Relaxed point defects in NaAlTe2 (I4/mcm)

Each is one defect in a periodic cell, named by the atoms that it adds and removes. Nearby atoms may have rearranged, and its site needn't be the most stable one. Unless it was free, the lattice is the bulk crystal's, which may come from another functional.

Te in place of one Al atom (Al11Na12Te25, charge +3), relaxed in r2SCAN:
48
Lattice="8.2862 -8.2862 0 8.2862 8.2862 0 4.1431 4.1431 10.2875" pbc="T T T"
Te 9.609 -2.73 0.044
Te 13.872 -1.465 0.055
Te 2.663 1.445 0.058
Te 10.949 1.384 0.054
Na 8.27 0.157 1.639
Na 12.242 3.982 1.639
Al 8.275 4.145 1.635
Al 4.166 0.003 1.681
Al 12.46 0.006 1.736
Na 4.316 4.19 1.697
Na 8.262 8.058 1.677
Te 8.282 -4.38 1.852
Te 11.049 6.721 3.276
Te 11.005 -1.419 3.416
Te 5.556 1.414 3.436
Te 13.939 1.484 3.389
Te 9.648 2.705 3.366
Te 6.879 5.566 3.362
Te 6.978 -2.729 3.736
Te 10.019 -5.656 4.243
Al 12.423 8.126 5.003
Na 12.664 -3.835 5.102
Al 12.455 0.051 5.071
Na 8.413 0.197 5.081
Al 8.269 4.145 5.101
Na 12.275 4.077 5.068
Na 8.139 8.055 5.118
Al 16.552 4.109 5.545
Te 11.014 1.521 6.737
Te 10.793 9.444 6.651
Te 13.864 -1.357 6.822
Te 6.801 2.753 6.814
Te 9.66 5.57 6.843
Te 13.913 6.839 6.752
Te 15.069 2.672 7.089
Te 9.836 -2.639 7.2
Al 12.385 0.086 8.419
Na 8.273 0.304 8.495
Na 12.29 4.32 8.469
Na 8.202 8.115 8.55
Al 12.614 8.318 8.523
Na 4.302 4.093 8.563
Al 8.231 4.169 8.572
Al 16.555 4.099 8.738
Te 10.807 -1.475 9.894
Te 11.002 6.956 10.09
Te 9.781 2.806 10.253
Te 13.931 9.729 10.261

Te in place of one Al atom (Al11Na12Te25, charge +1), relaxed in r2SCAN:
48
Lattice="8.2862 -8.2862 0 8.2862 8.2862 0 4.1431 4.1431 10.2875" pbc="T T T"
Te 5.589 -1.431 0.015
Te 13.867 -1.428 0.023
Te 2.723 1.426 0.012
Te 11.01 1.44 0.027
Te 9.72 5.585 0.018
Te 8.269 -4.13 1.746
Al 4.162 0.006 1.714
Al 12.439 0.005 1.711
Na 8.302 0.104 1.709
Na 4.222 4.128 1.702
Al 8.279 4.133 1.692
Na 12.336 4.123 1.717
Na 8.272 8.183 1.714
Te 10.967 -1.464 3.341
Te 5.583 1.427 3.449
Te 13.88 1.447 3.405
Te 9.699 2.729 3.413
Te 6.874 5.55 3.411
Te 11.006 6.852 3.395
Te 9.755 -5.675 3.748
Te 6.747 -2.662 3.801
Al 12.414 -0.021 5.044
Na 4.241 4.179 5.147
Al 8.299 4.153 5.141
Al 12.431 8.267 5.13
Na 8.329 0.093 5.152
Na 12.319 4.081 5.167
Na 8.222 8.173 5.16
Al 16.572 4.137 5.338
Te 13.862 -1.442 6.737
Te 10.997 1.429 6.738
Te 6.867 2.714 6.837
Te 11.01 9.702 6.826
Te 9.717 5.571 6.885
Te 13.852 6.868 6.862
Te 9.75 -2.684 7
Te 15.121 2.692 6.973
Al 12.453 0.013 8.383
Na 8.179 0.088 8.557
Na 4.228 4.022 8.552
Al 8.288 4.131 8.585
Al 16.568 4.139 8.642
Na 12.378 4.241 8.558
Na 8.388 8.232 8.555
Al 12.437 8.305 8.583
Te 10.957 -1.498 9.957
Te 13.942 1.48 10.003
Te 10.993 6.857 10.249

Te in place of one Al atom (Al11Na12Te25, charge +2, atomic moments summing to 0.6 μB), relaxed in r2SCAN:
48
Lattice="8.2862 -8.2862 0 8.2862 8.2862 0 4.1431 4.1431 10.2875" pbc="T T T"
Te 5.602 -1.418 0.009
Te 2.699 1.431 0.021
Te 10.984 1.421 0.043
Te 13.876 -1.443 0.054
Al 4.162 0.009 1.694
Al 12.44 0.005 1.732
Na 8.287 0.168 1.666
Al 8.277 4.132 1.669
Na 12.256 4.07 1.673
Na 4.336 4.154 1.698
Na 8.305 8.071 1.698
Te 8.237 -4.207 1.804
Te 10.982 -1.455 3.385
Te 5.583 1.434 3.422
Te 13.898 1.466 3.399
Te 9.693 2.728 3.397
Te 6.882 5.559 3.397
Te 11.018 6.822 3.352
Te 9.79 -5.638 3.858
Te 6.817 -2.662 3.85
Al 4.139 -0.035 5.069
Al 12.433 0.007 5.061
Na 8.369 0.161 5.106
Na 12.29 4.075 5.114
Al 8.294 4.152 5.13
Na 4.284 4.269 5.129
Na 8.224 8.147 5.151
Al 16.566 4.119 5.462
Te 10.986 9.694 6.746
Te 13.87 -1.418 6.766
Te 11.003 1.458 6.75
Te 6.856 2.723 6.828
Te 13.854 6.828 6.776
Te 9.696 5.577 6.872
Te 9.775 -2.661 7.089
Te 15.11 2.644 7.066
Al 12.433 0.024 8.395
Na 8.233 0.189 8.52
Na 4.237 4.019 8.538
Na 12.318 4.262 8.511
Na 8.334 8.171 8.536
Al 12.454 8.301 8.532
Al 8.272 4.139 8.582
Al 16.569 4.122 8.702
Te 10.917 -1.501 9.954
Te 13.866 1.441 10.157
Te 10.999 6.873 10.193
Te 13.873 9.703 10.254

Na in place of one Te atom (Al12Na13Te23, charge +1), relaxed in r2SCAN:
48
Lattice="8.2862 -8.2862 0 8.2862 8.2862 0 4.1431 4.1431 10.2875" pbc="T T T"
Na 10.309 -2.116 0.03
Te 13.555 -1.632 0.002
Te 10.797 1.115 0.004
Te 9.752 5.617 0.016
Al 8.209 -4.224 1.38
Al 4.189 0.044 1.737
Na 16.63 0.062 1.733
Al 8.335 4.186 1.719
Na 12.494 4.208 1.734
Al 12.376 -0.059 1.806
Na 8.001 0.312 1.813
Na 4.467 3.857 1.817
Te 9.691 -5.508 3.225
Te 6.926 -2.737 3.217
Te 9.731 2.729 3.427
Te 6.874 5.583 3.421
Te 11.015 6.871 3.38
Te 5.588 1.438 3.523
Te 13.819 1.391 3.474
Te 10.994 -1.454 3.561
Al 8.281 -4.148 5.005
Na 16.534 0.036 5.107
Al 8.281 4.137 5.118
Na 12.466 4.104 5.108
Na 12.425 -4.057 5.174
Na 8.382 -0.021 5.177
Al 12.407 8.256 5.156
Al 12.439 0.002 5.276
Te 15.09 2.661 6.708
Te 6.873 2.725 6.842
Te 9.728 5.585 6.798
Te 11.011 9.726 6.839
Te 9.644 -2.783 6.857
Te 13.873 6.87 6.85
Te 13.846 -1.383 7.043
Te 11.06 1.42 7.037
Na 8.557 8.019 8.449
Na 8.353 0.08 8.534
Al 16.48 4.048 8.49
Na 4.191 4.186 8.533
Al 8.312 4.171 8.535
Na 12.165 4.415 8.451
Al 12.491 8.352 8.545
Al 12.387 -0.046 8.879
Te 10.752 -1.672 10.239
Te 9.766 2.804 10.279
Te 6.952 5.629 10.279
Te 11.061 6.914 10.251

Na in place of one Te atom (Al12Na13Te23, charge +3), loosely relaxed in r2SCAN:
48
Lattice="8.2862 -8.2862 0 8.2862 8.2862 0 4.1431 4.1431 10.2875" pbc="T T T"
Te 13.571 -1.668 0.01
Te 10.764 1.134 0.005
Te 2.811 1.549 0.003
Te 9.781 5.646 0.01
Na 10.27 -2.175 0.207
Al 12.384 -0.047 1.717
Al 4.243 0.093 1.708
Al 8.355 4.209 1.711
Na 12.251 4.353 1.706
Na 8.499 8.108 1.714
Na 8.043 0.443 1.793
Na 4.587 3.896 1.794
Al 7.457 -4.977 2.306
Te 9.683 -5.592 3.428
Te 6.85 -2.739 3.413
Te 13.845 1.424 3.382
Te 9.788 2.794 3.405
Te 6.935 5.644 3.402
Te 11.074 6.928 3.377
Te 10.996 -1.447 3.46
Te 5.629 1.482 3.518
Al 8.284 -4.14 5.144
Na 8.374 0.244 5.147
Al 8.34 4.198 5.102
Na 12.514 4.414 5.091
Na 8.544 8.363 5.102
Al 4.176 0.025 5.169
Al 12.431 -0.003 5.156
Na 4.396 4.24 5.153
Te 10.919 1.368 6.846
Te 15.087 2.665 6.791
Te 6.927 2.788 6.839
Te 9.769 5.617 6.819
Te 13.799 -1.494 6.865
Te 13.924 6.921 6.865
Te 11.062 9.768 6.859
Te 9.677 -2.766 7
Al 11.567 -0.854 7.966
Na 8.057 0.213 8.525
Na 4.338 3.918 8.528
Na 12.213 4.477 8.466
Na 8.653 8.054 8.478
Al 12.51 8.365 8.549
Al 16.46 4.024 8.589
Al 8.357 4.214 8.573
Te 11.089 6.931 10.248
Te 10.763 -1.667 10.273
Te 9.829 2.797 10.283

Na in place of one Te atom (Al12Na13Te23, charge -1), relaxed in r2SCAN:
48
Lattice="8.2862 -8.2862 0 8.2862 8.2862 0 4.1431 4.1431 10.2875" pbc="T T T"
Te 9.748 5.618 0.028
Al 8.6 -3.848 1.626
Al 4.179 0.04 1.718
Na 16.567 0.351 1.717
Na 12.778 4.128 1.713
Al 8.313 4.167 1.686
Al 12.359 -0.074 1.755
Na 8.033 0.1 1.858
Na 4.206 3.888 1.869
Te 10.886 -1.542 3.381
Te 13.788 1.355 3.422
Te 9.692 2.716 3.394
Te 6.853 5.535 3.391
Te 11.003 6.866 3.351
Te 9.689 -5.659 3.539
Te 6.777 -2.752 3.515
Te 5.566 1.426 3.513
Al 12.337 -0.094 5.13
Na 16.435 -0.004 5.082
Na 12.431 4.012 5.076
Al 8.254 4.108 5.108
Al 16.518 4.091 5.127
Na 12.283 -4.146 5.208
Na 8.277 -0.148 5.201
Al 12.378 8.235 5.165
Te 13.801 -1.495 6.761
Te 10.941 1.379 6.755
Te 15.052 2.62 6.819
Te 9.715 5.563 6.799
Te 9.656 -2.774 6.918
Te 6.859 2.709 6.861
Te 13.834 6.86 6.886
Te 11.007 9.687 6.889
Na 12.197 4.254 8.426
Na 8.401 8.038 8.43
Al 16.493 4.054 8.517
Al 8.305 4.155 8.538
Na 12.416 -3.827 8.557
Na 8.62 -0.008 8.552
Al 12.48 8.332 8.596
Al 12.722 0.292 8.669
Te 11.097 -1.338 10.263
Na 14.522 2.092 10.281
Te 17.774 2.544 10.28
Te 9.778 2.783 10.275
Te 14.986 5.344 10.274
Te 6.931 5.637 10.263
Te 11.024 6.867 10.26

Na in place of one Te atom (Al12Na13Te23, charge +2, atomic moments summing to 0.3 μB), loosely relaxed in r2SCAN:
48
Lattice="8.2862 -8.2862 0 8.2862 8.2862 0 4.1431 4.1431 10.2875" pbc="T T T"
Te 13.573 -1.634 0
Te 10.797 1.139 0
Te 9.763 5.625 0.008
Na 10.301 -2.133 0.117
Al 8.012 -4.424 1.742
Al 4.21 0.062 1.724
Al 8.34 4.191 1.714
Na 12.345 4.287 1.74
Na 8.41 8.204 1.738
Al 12.377 -0.054 1.778
Na 8.029 0.396 1.797
Na 4.546 3.875 1.798
Te 9.701 -5.553 3.349
Te 6.885 -2.724 3.337
Te 13.828 1.405 3.428
Te 9.745 2.749 3.421
Te 6.895 5.597 3.416
Te 11.035 6.89 3.374
Te 10.975 -1.467 3.507
Te 5.6 1.452 3.523
Al 8.272 -4.153 5.112
Na 16.59 0.034 5.11
Al 8.303 4.159 5.118
Na 12.455 4.16 5.116
Na 12.448 -4.075 5.151
Na 8.357 0.004 5.154
Al 12.436 -0.003 5.182
Al 12.422 8.272 5.159
Te 15.062 2.639 6.751
Te 6.892 2.743 6.844
Te 9.746 5.6 6.81
Te 13.891 6.886 6.85
Te 11.026 9.74 6.841
Te 9.657 -2.777 6.909
Te 13.86 -1.43 6.926
Te 11.005 1.424 6.917
Na 8.205 0.134 8.511
Al 16.469 4.038 8.509
Na 4.264 4.052 8.512
Al 8.333 4.186 8.549
Na 12.212 4.47 8.46
Na 8.608 8.059 8.457
Al 12.496 8.355 8.541
Al 12.259 -0.173 8.558
Te 10.825 -1.604 10.219
Te 11.068 6.92 10.244
Te 9.795 2.796 10.281
Te 6.95 5.654 10.282

Na in place of one Al atom (Al11Na13Te24, charge -2), relaxed in r2SCAN:
48
Lattice="8.2862 -8.2862 0 8.2862 8.2862 0 4.1431 4.1431 10.2875" pbc="T T T"
Te 5.559 -1.422 0.018
Te 2.722 1.408 0.017
Te 6.852 2.69 0.056
Te 9.735 5.577 0.12
Na 8.277 -4.158 1.681
Na 12.091 -4.164 1.709
Na 8.276 -0.314 1.704
Al 12.452 0.017 1.675
Na 16.591 0.295 1.699
Na 12.75 4.143 1.681
Al 4.152 0.003 1.76
Al 8.278 4.123 1.764
Te 11.01 -1.426 3.352
Te 13.87 1.431 3.419
Te 5.562 1.422 3.504
Te 9.705 2.718 3.47
Te 6.869 5.555 3.463
Te 11.003 6.858 3.455
Te 9.836 -5.698 3.61
Te 6.728 -2.601 3.596
Al 8.279 -4.146 4.993
Na 12.318 -4.232 5.134
Na 8.189 -0.12 5.132
Al 12.424 -0.012 5.116
Na 12.531 4.242 5.123
Na 8.384 8.385 5.126
Al 8.299 4.151 5.176
Al 12.417 8.273 5.214
Te 15.165 2.725 6.732
Te 9.679 -2.743 6.751
Te 13.843 -1.423 6.822
Te 11.019 1.417 6.817
Te 6.859 2.707 6.864
Te 9.72 5.575 6.915
Te 13.83 6.885 6.977
Te 11.04 9.685 6.983
Na 8.394 -0.134 8.549
Al 16.569 4.132 8.496
Na 12.287 -4.042 8.558
Al 12.441 0.011 8.592
Na 16.471 0.142 8.559
Na 12.572 4.04 8.559
Al 8.281 4.13 8.587
Al 12.446 8.291 8.705
Te 10.898 -1.531 10.005
Te 13.967 1.536 10.06
Te 17.999 2.735 10.261
Te 15.171 5.563 10.257

Na in place of one Al atom (Al11Na13Te24, charge -1, atomic moments summing to 0.6 μB), relaxed in r2SCAN:
48
Lattice="8.2862 -8.2862 0 8.2862 8.2862 0 4.1431 4.1431 10.2875" pbc="T T T"
Te 5.565 -1.417 0.028
Te 13.872 -1.407 0.01
Te 2.729 1.434 0.026
Te 11.025 1.431 0.004
Te 6.855 2.698 0.051
Te 9.75 5.585 0.118
Na 8.299 -4.165 1.689
Na 12.266 -4.165 1.724
Na 8.265 -0.179 1.71
Al 12.453 0.02 1.699
Na 16.597 0.23 1.705
Na 12.668 4.147 1.685
Al 4.152 0.012 1.763
Al 8.288 4.132 1.758
Te 10.985 -1.453 3.32
Te 13.877 1.441 3.415
Te 5.568 1.426 3.509
Te 9.702 2.714 3.458
Te 6.87 5.555 3.453
Te 10.996 6.867 3.455
Te 6.724 -2.637 3.617
Te 9.808 -5.703 3.657
Al 8.281 -4.14 5.025
Na 8.181 -0.087 5.139
Al 12.415 -0.029 5.061
Na 4.08 4.047 5.145
Na 12.451 4.197 5.122
Na 8.332 8.309 5.135
Al 8.294 4.145 5.167
Al 12.416 8.275 5.219
Te 10.991 1.411 6.737
Te 9.673 -2.753 6.822
Te 13.855 -1.438 6.753
Te 6.858 2.713 6.87
Te 15.157 2.711 6.886
Te 9.72 5.569 6.91
Te 13.833 6.882 6.973
Te 11.042 9.687 6.988
Al 12.417 -0.008 8.448
Na 12.373 -4.114 8.555
Na 8.315 -0.056 8.557
Al 8.279 4.137 8.598
Al 16.588 4.148 8.572
Na 12.447 4.172 8.557
Na 8.315 8.306 8.562
Al 12.459 8.299 8.699
Te 13.937 1.537 9.923
Te 10.929 -1.502 9.957

Al in place of one Te atom (Al13Na12Te23, charge +1), relaxed in r2SCAN:
48
Lattice="8.2862 -8.2862 0 8.2862 8.2862 0 4.1431 4.1431 10.2875" pbc="T T T"
Te 13.857 -1.473 0
Te 9.891 5.741 0.006
Al 12.381 -0.111 1.689
Al 8.435 4.311 1.668
Na 8.408 8.328 1.75
Al 4.374 0.138 1.752
Na 8.331 0.445 1.767
Na 4.551 4.126 1.762
Na 12.446 4.14 1.764
Al 8.143 -4.104 2.041
Te 10.875 -1.645 3.216
Te 9.806 2.837 3.336
Te 11.145 6.981 3.33
Te 13.764 1.29 3.432
Te 6.983 5.646 3.403
Te 9.597 -5.669 3.524
Te 5.739 1.512 3.539
Te 6.576 -2.919 3.731
Al 12.259 -0.224 4.971
Na 8.208 -0.386 5.11
Na 16.322 -0.023 5.13
Al 8.383 4.193 5.102
Na 12.184 -4.157 5.15
Al 4.224 0.039 5.152
Na 12.364 3.758 5.166
Al 16.432 3.949 5.297
Te 10.68 1.209 6.513
Te 13.715 -1.555 6.744
Te 9.866 5.657 6.765
Te 11.121 9.797 6.846
Te 9.615 -2.845 6.908
Te 6.994 2.828 6.873
Te 13.937 6.979 6.923
Te 15.028 2.496 7.008
Al 12.224 -0.004 8.205
Na 8.295 -0.023 8.502
Na 4.222 4.199 8.536
Al 8.489 4.253 8.502
Na 12.455 4.625 8.493
Na 8.677 8.285 8.505
Al 16.507 4.007 8.596
Al 12.584 8.478 8.584
Al 12.641 1.395 10.242
Te 11.01 -1.298 10.281
Te 10.033 2.865 10.269
Te 15.098 5.447 10.281
Te 7.134 5.696 10.267
Te 11.14 7.017 10.251

Al in place of one Te atom (Al13Na12Te23, charge +3), relaxed in r2SCAN:
48
Lattice="8.2862 -8.2862 0 8.2862 8.2862 0 4.1431 4.1431 10.2875" pbc="T T T"
Te 5.591 -1.393 0.019
Te 2.74 1.46 0.01
Te 6.847 2.71 0.001
Te 9.708 5.578 0.028
Al 12.238 -0.19 1.728
Al 4.161 0.036 1.743
Al 8.272 4.134 1.714
Na 7.885 0.142 1.805
Na 4.255 3.763 1.814
Na 12.231 4.427 1.777
Na 8.526 8.078 1.769
Al 7.495 -4.934 2.267
Te 13.814 1.411 3.137
Te 9.719 2.712 3.391
Te 6.838 5.58 3.38
Te 11.007 6.881 3.423
Te 9.66 -5.623 3.499
Te 6.802 -2.761 3.482
Te 5.56 1.427 3.531
Te 11.021 -1.422 3.639
Al 8.274 4.145 5.075
Al 8.404 -4.011 5.151
Al 12.536 0.1 5.196
Na 8.38 0.221 5.167
Na 4.364 4.241 5.173
Na 12.373 4.312 5.171
Na 8.463 8.241 5.167
Al 12.409 8.267 5.214
Te 15.087 2.657 6.656
Te 6.874 2.735 6.831
Te 9.701 5.561 6.793
Te 14.013 -1.261 6.887
Te 11.183 1.58 6.893
Te 13.857 6.866 6.911
Te 11.01 9.723 6.907
Te 9.747 -2.662 6.98
Al 16.53 4.105 8.384
Na 8.39 0.309 8.527
Na 4.422 4.206 8.533
Na 11.98 4.408 8.481
Na 8.549 7.853 8.473
Al 12.754 0.305 8.635
Al 8.298 4.164 8.564
Al 12.43 8.293 8.591
Al 14.633 2.189 9.36
Te 11.149 -1.288 10.078
Te 17.399 2.305 10.177
Te 14.71 4.938 10.176

Al in place of one Te atom (Al13Na12Te23, charge -1), relaxed in r2SCAN:
48
Lattice="8.2862 -8.2862 0 8.2862 8.2862 0 4.1431 4.1431 10.2875" pbc="T T T"
Te 9.598 5.753 0.017
Al 9.361 -2.165 0.059
Al 8.553 -4.058 1.677
Al 4.213 -0.019 1.708
Al 12.253 0.014 1.699
Na 16.546 0.159 1.712
Na 8.346 0.339 1.681
Na 12.809 4.061 1.692
Al 8.273 4.218 1.688
Na 4.065 3.997 1.78
Te 10.834 -1.435 3.37
Te 13.8 1.322 3.413
Te 9.719 2.802 3.384
Te 6.81 5.549 3.422
Te 11.038 6.834 3.369
Te 9.705 -5.681 3.497
Te 6.848 -2.819 3.46
Te 5.599 1.416 3.457
Na 8.293 -0.208 5.132
Al 12.344 -0.104 5.114
Na 16.451 -0.071 5.1
Na 12.42 3.969 5.119
Al 16.539 4.06 5.142
Al 8.276 4.15 5.125
Al 12.409 8.259 5.131
Na 4.064 4.065 5.18
Te 13.841 -1.466 6.792
Te 10.974 1.336 6.796
Te 6.886 2.696 6.828
Te 15.021 2.693 6.82
Te 9.744 5.557 6.845
Te 10.984 9.684 6.843
Te 9.704 -2.846 6.905
Te 13.867 6.92 6.875
Al 8.333 4.102 8.541
Na 8.272 8.115 8.486
Na 12.461 -3.966 8.556
Na 8.666 -0.091 8.556
Al 12.677 0.166 8.613
Al 16.398 4.13 8.562
Na 12.521 4.391 8.58
Al 12.454 8.368 8.574
Te 11.023 6.898 10.248
Te 11.19 -1.456 10.258
Te 17.537 2.499 10.283
Te 9.755 2.687 10.266
Te 6.959 5.575 10.266
Te 15.283 5.829 10.261

Al in place of one Te atom (Al13Na12Te23, charge -3), relaxed in r2SCAN:
48
Lattice="8.2862 -8.2862 0 8.2862 8.2862 0 4.1431 4.1431 10.2875" pbc="T T T"
Te 7.091 -5.335 0.005
Te 5.483 -1.468 0.014
Te 14.091 -1.216 0.009
Te 9.653 5.521 0.017
Na 12.49 -3.823 1.555
Na 8.513 0.076 1.561
Al 8.613 -3.824 1.684
Al 4.084 -0.023 1.71
Al 12.595 0.178 1.664
Na 16.565 0.345 1.653
Al 8.233 4.107 1.696
Na 12.779 4.123 1.654
Te 11.07 -1.343 3.182
Te 9.644 2.692 3.425
Te 6.831 5.504 3.446
Te 10.936 6.809 3.395
Te 9.734 -5.538 3.467
Te 6.886 -2.707 3.471
Te 5.502 1.372 3.461
Te 13.923 1.486 3.524
Na 12.243 -4.084 5.049
Na 8.346 -0.188 5.05
Al 12.385 -0.051 5.084
Na 16.495 -0.026 5.146
Na 12.425 4.045 5.148
Al 8.367 -4.067 5.201
Al 8.217 4.062 5.162
Al 12.358 8.212 5.154
Te 9.85 -2.57 6.641
Te 13.838 -1.428 6.768
Te 11.017 1.417 6.76
Te 6.787 2.599 6.815
Te 15.18 2.722 6.791
Te 9.628 5.478 6.909
Te 13.75 6.775 6.872
Te 10.936 9.623 6.865
Na 12.083 -3.719 8.503
Na 8.702 -0.316 8.495
Na 12.32 3.859 8.545
Na 16.239 -0.103 8.554
Al 12.739 0.32 8.598
Al 8.172 4.01 8.568
Al 12.382 8.244 8.585
Al 15.708 3.271 9.362
Al 14.034 1.676 10.286
Te 6.794 5.482 10.254
Te 15.361 5.805 10.272
Te 10.931 6.814 10.276

Al in place of one Te atom (Al13Na12Te23, charge +2, atomic moments summing to 0.3 μB), loosely relaxed in r2SCAN:
48
Lattice="8.2862 -8.2862 0 8.2862 8.2862 0 4.1431 4.1431 10.2875" pbc="T T T"
Te 5.583 -1.336 0
Te 2.711 1.51 0.022
Te 9.831 5.497 0.017
Al 12.447 -0.227 1.689
Al 4.139 0.075 1.726
Na 4.287 4.053 1.717
Al 8.31 4.147 1.705
Na 12.288 4.348 1.749
Na 8.504 8.023 1.698
Na 7.891 0.203 1.767
Al 7.429 -4.974 2.279
Te 13.736 1.498 3.241
Te 9.689 2.69 3.398
Te 6.913 5.609 3.405
Te 11.024 6.87 3.401
Te 9.604 -5.659 3.487
Te 6.761 -2.792 3.504
Te 11.12 -1.533 3.515
Te 5.539 1.478 3.499
Al 8.297 4.151 5.111
Na 12.332 4.244 5.131
Na 8.386 8.222 5.137
Al 8.313 -4.101 5.185
Al 12.466 0.018 5.189
Na 8.303 0.129 5.168
Na 4.34 4.257 5.187
Al 12.432 8.262 5.175
Te 11.003 1.526 6.763
Te 15.212 2.481 6.802
Te 6.847 2.781 6.847
Te 9.68 5.626 6.829
Te 9.65 -2.676 6.93
Te 13.895 -1.271 6.948
Te 13.857 6.837 6.878
Te 11.077 9.74 6.873
Na 8.358 0.286 8.511
Al 16.69 3.937 8.484
Na 12.005 4.347 8.467
Na 8.609 8.154 8.496
Na 12.528 -3.967 8.57
Al 12.516 0.348 8.612
Al 8.258 4.225 8.575
Al 12.485 8.304 8.567
Al 14.457 1.956 9.516
Te 10.964 -1.272 10.096
Te 14.773 4.731 10.192
Te 18.176 2.716 10.272
Te 11.003 6.902 10.262

Al in place of one Te atom (Al13Na12Te23, charge -2, atomic moments summing to 0.2 μB), relaxed in r2SCAN:
48
Lattice="8.2862 -8.2862 0 8.2862 8.2862 0 4.1431 4.1431 10.2875" pbc="T T T"
Te 7.02 -5.417 0.009
Te 5.582 -1.401 0.007
Te 9.698 5.586 0.019
Na 16.612 0.278 1.648
Na 12.712 4.182 1.646
Na 12.591 -3.969 1.675
Al 8.518 -3.908 1.714
Al 4.177 0.044 1.72
Al 12.522 0.108 1.664
Na 8.447 0.187 1.666
Al 8.286 4.152 1.704
Te 11.021 -1.389 3.214
Te 9.693 2.736 3.433
Te 6.871 5.545 3.44
Te 10.993 6.861 3.364
Te 9.718 -5.553 3.474
Te 6.866 -2.719 3.476
Te 5.57 1.434 3.492
Te 13.883 1.45 3.469
Na 12.226 -4.093 5.118
Na 8.336 -0.204 5.11
Al 12.369 -0.062 5.078
Na 16.495 0.005 5.091
Na 12.444 4.057 5.089
Al 12.394 8.251 5.149
Al 8.353 -4.074 5.213
Al 8.25 4.102 5.164
Te 9.821 -2.602 6.683
Te 13.825 -1.453 6.768
Te 10.988 1.405 6.764
Te 15.127 2.699 6.761
Te 6.833 2.67 6.854
Te 9.683 5.543 6.883
Te 13.789 6.82 6.872
Te 10.961 9.653 6.864
Na 12.029 -3.837 8.509
Na 8.607 -0.377 8.495
Al 12.635 0.203 8.545
Na 12.278 4.043 8.455
Na 8.162 8.151 8.46
Al 8.244 4.093 8.573
Al 12.426 8.293 8.585
Al 15.638 3.235 9.316
Al 13.964 1.564 10.253
Te 18.096 2.796 10.279
Te 6.882 5.581 10.28
Te 15.238 5.704 10.269
Te 10.987 6.85 10.28

Al in place of one Na atom (Al13Na11Te24, charge +2), loosely relaxed in r2SCAN:
48
Lattice="8.2862 -8.2862 0 8.2862 8.2862 0 4.1431 4.1431 10.2875" pbc="T T T"
Te 9.785 -2.849 0.018
Te 10.907 1.343 0.05
Te 2.319 0.936 0.325
Al 8.274 -4.217 1.704
Na 12.221 -4.154 1.745
Na 8.559 -0.352 1.671
Al 12.452 -0.025 1.71
Al 8.363 3.919 1.651
Na 12.608 3.863 1.713
Al 9.532 7.064 1.717
Al 4.383 -0.056 1.765
Te 7.37 5.979 3.076
Te 6.899 -2.68 3.356
Te 11.076 -1.503 3.413
Te 13.798 1.444 3.449
Te 5.54 1.608 3.425
Te 9.655 -5.573 3.499
Te 9.681 2.718 3.53
Te 11.389 6.638 3.508
Na 16.35 0.348 5.036
Al 8.239 -4.069 5.141
Na 8.269 0.143 5.114
Na 12.517 3.922 5.143
Al 8.362 4.365 5.13
Al 12.378 0.02 5.154
Al 4.18 0.24 5.21
Na 12.157 -3.957 5.298
Te 6.729 2.903 6.645
Te 10.96 1.482 6.849
Te 15.035 2.807 6.813
Te 9.587 -2.608 6.89
Te 13.793 -1.394 6.863
Te 13.784 6.972 6.856
Te 10.925 9.842 6.853
Te 9.528 5.76 7.042
Na 8.498 -0.035 8.526
Na 16.453 0.311 8.455
Na 12.28 4.344 8.548
Al 12.232 8.296 8.499
Al 12.382 0.04 8.556
Al 8.095 4.098 8.558
Al 16.478 4.174 8.562
Na 12.036 -3.904 8.698
Te 10.921 -1.372 10.24
Te 9.75 2.8 10.17
Te 17.964 2.754 10.21
Te 14.122 9.342 10.219
Te 10.841 6.937 10.263

Al in place of one Na atom (Al13Na11Te24, charge +1, atomic moments summing to 0.4 μB), relaxed in r2SCAN:
48
Lattice="8.2862 -8.2862 0 8.2862 8.2862 0 4.1431 4.1431 10.2875" pbc="T T T"
Te 9.76 -2.798 0.028
Te 10.957 1.377 0.025
Te 9.865 5.384 0.029
Te 2.55 1.189 0.126
Al 8.268 -4.206 1.701
Na 12.291 -4.189 1.719
Na 8.491 -0.262 1.688
Al 4.315 -0.006 1.704
Al 12.453 -0.016 1.714
Na 12.564 3.929 1.707
Al 8.306 3.986 1.706
Al 9.162 7.426 1.728
Te 7.11 5.749 3.28
Te 6.875 -2.709 3.385
Te 11.05 -1.491 3.406
Te 13.805 1.45 3.447
Te 5.556 1.536 3.444
Te 11.218 6.734 3.4
Te 9.665 -5.582 3.465
Te 9.686 2.683 3.488
Na 16.365 0.245 4.951
Al 8.264 -4.101 5.141
Al 12.388 0.01 5.141
Na 8.219 0.123 5.125
Na 12.483 3.975 5.146
Al 8.324 4.24 5.144
Al 4.137 0.147 5.172
Na 12.276 -4.009 5.287
Te 10.981 1.457 6.847
Te 6.791 2.803 6.76
Te 15.073 2.772 6.82
Te 9.639 -2.647 6.882
Te 13.816 -1.396 6.858
Te 9.638 5.68 6.936
Te 13.797 6.952 6.857
Te 10.954 9.804 6.852
Na 8.44 0.012 8.526
Na 16.479 0.204 8.454
Al 8.215 4.136 8.549
Al 12.312 8.33 8.537
Al 12.402 0.037 8.562
Al 16.519 4.154 8.563
Na 12.307 4.31 8.556
Na 12.157 -3.943 8.797
Te 10.935 -1.377 10.236
Te 17.98 2.738 10.244
Te 9.774 2.775 10.205
Te 10.904 6.907 10.247
